Relaxed structures: F-43m AlAs(110) on Pm-3m BaSnO3(110)

1 cell of AlAs(110) on 1 of BaSnO3(110), with [1-10] along [001]; the film is strained by +2.9% and +2.9% in the plane and −1.5% along its normal. The learned potential PET-MAD placed the film on the substrate, for up to three pairs of terminations. DFT then relaxed up to 6 Å on each side of the interface, with the rest of the substrate held and the rest of the film rigid, and the same atoms of each slab alone.

The interface (9 Al, 9 As, 7 Ba, 21 O and 7 Sn atoms), relaxed in r2SCAN+rVV10:
53
Lattice="4.1233 0 0 0 5.8312 0 0 0 51.2" pbc="T T F"
O 2.063 4.471 6.858
Ba 0.001 5.684 7.867
O 0.001 2.621 8.01
Sn 2.063 2.974 8.107
O 2.062 1.304 9.306
O 2.058 4.23 9.678
O 4.123 0.017 10.938
Sn 2.061 5.826 10.941
Ba 4.121 2.889 10.988
O 2.062 1.458 12.41
O 2.062 4.373 12.41
Ba 0 0 13.868
O 0 2.916 13.868
Sn 2.062 2.916 13.868
O 2.062 1.458 15.326
O 2.062 4.373 15.326
O 0 0 16.784
Sn 2.062 0 16.784
Ba 0 2.916 16.784
O 2.062 1.458 18.242
O 2.062 4.373 18.242
Ba 0 0 19.699
O 0 2.916 19.699
Sn 2.062 2.916 19.699
O 2.062 1.458 21.157
O 2.062 4.373 21.157
O 4.121 0.019 22.61
Ba 4.12 2.91 22.57
Sn 2.06 5.819 22.622
O 2.055 4.299 23.981
O 2.06 1.255 24.266
O 4.117 2.868 25.273
Sn 2.054 2.909 25.44
Ba 0 5.706 25.653
O 2.08 4.29 26.907
As 0.062 1.976 28.353
Al 2.115 3.403 28.471
Al 0.064 0.53 30.327
As 2.125 4.951 30.368
As 0.056 2.008 32.32
Al 2.118 3.428 32.316
Al 0.053 0.517 34.288
As 2.116 4.92 34.289
As 0.054 2.005 36.263
Al 2.115 3.433 36.263
Al 0.053 0.517 38.238
As 2.116 4.92 38.238
As 0.057 1.981 40.226
Al 2.118 3.422 40.196
As 2.122 4.937 42.177
Al 0.062 0.525 42.265
Al 2.119 3.009 43.662
As 0.06 1.867 44.324

The strained slab of F-43m AlAs(110) alone (9 Al and 9 As atoms), relaxed in r2SCAN+rVV10:
18
Lattice="4.1233 0 0 0 5.8312 0 0 0 30.24" pbc="T T F"
As 0.038 1.837 7.06
Al 2.1 2.983 7.711
Al 0.045 0.499 9.12
As 2.106 4.906 9.202
As 0.044 1.953 11.159
Al 2.107 3.395 11.185
Al 0.042 0.488 13.144
As 2.104 4.892 13.144
As 0.043 1.976 15.119
Al 2.103 3.404 15.119
Al 0.042 0.488 17.093
As 2.104 4.892 17.093
As 0.045 1.952 19.081
Al 2.106 3.393 19.052
As 2.111 4.909 21.032
Al 0.05 0.497 21.12
Al 2.107 2.981 22.517
As 0.048 1.839 23.18
